Relaxed surfaces of FeNi (Fd-3m)

Miller indices refer to the conventional cell with roughly a = 7.0 Å. A slab's termination, or an adsorbate's site, needn't be the most stable one. Unless it was free, the lattice is the bulk crystal's, which may come from another functional.

A (111) slab (12 Fe and 12 Ni atoms, net moment 39.3 μB), relaxed in PBEsol with the first 8 atoms held:
24
Lattice="4.9625 0 0 -2.4812 4.2976 0 0 0 24.2696" pbc="T T F"
Ni 0 1.433 11.122
Ni 2.481 1.433 11.122
Fe -1.241 3.581 11.122
Ni 1.241 3.581 11.122
Fe 1.241 0.716 13.148
Ni 3.722 0.716 13.148
Fe 0 2.865 13.148
Fe 2.481 2.865 13.148
Fe 3.722 0.716 7.011
Ni 1.241 0.72 7.125
Ni 0.003 2.863 7.125
Ni 2.478 2.863 7.125
Fe 2.485 0.002 9.072
Fe 4.958 0.002 9.072
Ni 1.241 2.149 9.111
Fe 3.722 2.144 9.072
Ni 2.486 0.003 15.176
Ni 4.957 0.003 15.176
Fe 1.241 2.149 15.198
Ni 3.722 2.143 15.176
Ni -1.241 3.581 17.11
Fe 0.001 1.433 17.222
Fe 2.48 1.433 17.222
Fe 1.241 3.58 17.222

A (110) slab (20 Fe and 20 Ni atoms, net moment 66.1 μB), relaxed in PBEsol with the first 16 atoms held:
40
Lattice="4.9625 0 0 0 7.018 0 0 0 25.3056" pbc="T T F"
Ni 0 0 10.792
Ni 2.481 0 10.792
Fe 0 3.509 10.792
Fe 2.481 3.509 10.792
Fe 1.241 1.754 12.032
Ni 3.722 1.754 12.032
Ni 1.241 5.263 12.032
Fe 3.722 5.263 12.032
Fe 0 0 13.273
Fe 2.481 0 13.273
Ni 0 3.509 13.273
Ni 2.481 3.509 13.273
Fe 1.241 1.754 14.514
Ni 3.722 1.754 14.514
Ni 1.241 5.263 14.514
Fe 3.722 5.263 14.514
Fe 1.241 1.789 7.106
Fe 3.722 5.229 7.106
Ni 3.722 1.786 7.216
Ni 1.241 5.232 7.216
Fe 0 0 8.235
Fe 2.481 0 8.235
Ni 0 3.509 8.315
Ni 2.481 3.509 8.315
Fe 1.241 1.732 9.531
Fe 3.722 5.286 9.531
Ni 3.722 1.745 9.591
Ni 1.241 5.273 9.591
Ni 0 0 15.752
Ni 2.481 0 15.752
Fe 0 3.509 15.763
Fe 2.481 3.509 15.763
Ni 3.722 1.722 17.022
Fe 1.241 1.753 17.05
Ni 1.241 5.296 17.022
Fe 3.722 5.265 17.05
Ni 0 3.509 18.103
Ni 2.481 3.509 18.103
Fe 0 0 18.19
Fe 2.481 0 18.19

A (331) slab (28 Fe and 28 Ni atoms, net moment 92.9 μB), relaxed in PBEsol with the first 24 atoms held:
56
Lattice="4.9625 0 0 2.4812 10.8155 0 0 0 24.6052" pbc="T T F"
Ni 2.481 0.569 10.29
Ni 4.962 0.569 10.29
Fe 3.722 5.977 10.29
Ni 6.203 5.977 10.29
Fe 1.241 2.562 11.095
Ni 3.722 2.562 11.095
Fe 2.481 7.969 11.095
Fe 4.962 7.969 11.095
Ni 2.481 4.554 11.9
Ni 4.962 4.554 11.9
Ni 3.722 9.962 11.9
Fe 6.203 9.962 11.9
Fe 2.481 1.138 12.705
Fe 4.962 1.138 12.705
Fe 3.722 6.546 12.705
Ni 6.203 6.546 12.705
Fe 1.241 3.131 13.51
Ni 3.722 3.131 13.51
Ni 2.481 8.539 13.51
Ni 4.962 8.539 13.51
Fe 2.481 5.123 14.315
Fe 4.962 5.123 14.315
Ni 3.722 10.531 14.315
Fe 6.203 10.531 14.315
Fe 6.203 8.777 7.134
Ni 2.483 3.449 7.227
Ni 4.961 3.449 7.227
Ni 3.722 8.831 7.23
Fe 2.482 -0.001 7.841
Fe 4.962 -0.001 7.841
Fe 3.722 5.467 7.802
Ni 6.203 5.423 7.905
Fe 1.241 1.966 8.632
Ni 3.722 1.938 8.68
Ni 2.48 7.374 8.678
Ni 4.964 7.374 8.678
Fe 2.484 3.988 9.474
Fe 4.96 3.988 9.474
Ni 3.722 9.398 9.509
Fe 6.203 9.39 9.451
Ni 2.488 1.716 15.117
Ni 4.956 1.716 15.117
Fe 3.722 7.137 15.145
Ni 6.203 7.118 15.085
Ni 3.722 3.702 15.935
Fe 1.241 3.739 15.979
Fe 2.487 9.138 15.981
Fe 4.957 9.138 15.981
Ni 1.241 0.325 16.654
Ni 2.482 5.693 16.681
Ni 4.961 5.693 16.681
Fe 3.722 0.253 16.806
Ni 6.203 7.647 17.366
Fe 2.473 2.275 17.452
Fe 4.971 2.275 17.452
Fe 3.722 7.67 17.483

A (100) slab (12 Fe and 12 Ni atoms, net moment 39.9 μB), relaxed in PBEsol:
24
Lattice="4.9625 0 0 0 4.9625 0 0 0 22.9125" pbc="T T F"
Fe 3.722 1.221 7.057
Fe 3.722 3.741 7.057
Ni 1.241 1.243 7.16
Ni 1.241 3.72 7.16
Fe 2.488 0 8.803
Fe 4.955 0 8.803
Ni 2.504 2.481 8.831
Ni 4.94 2.481 8.831
Fe 1.241 1.242 10.576
Ni 3.722 1.243 10.588
Fe 1.241 3.72 10.576
Ni 3.722 3.72 10.588
Ni 0.002 0 12.324
Ni 2.479 0 12.324
Fe 0.002 2.481 12.336
Fe 2.479 2.481 12.336
Ni 1.241 1.218 14.082
Fe 3.722 1.233 14.109
Ni 1.241 3.744 14.082
Fe 3.722 3.729 14.109
Ni 0.002 2.481 15.752
Ni 2.479 2.481 15.752
Fe 2.501 0 15.855
Fe 4.943 0 15.855
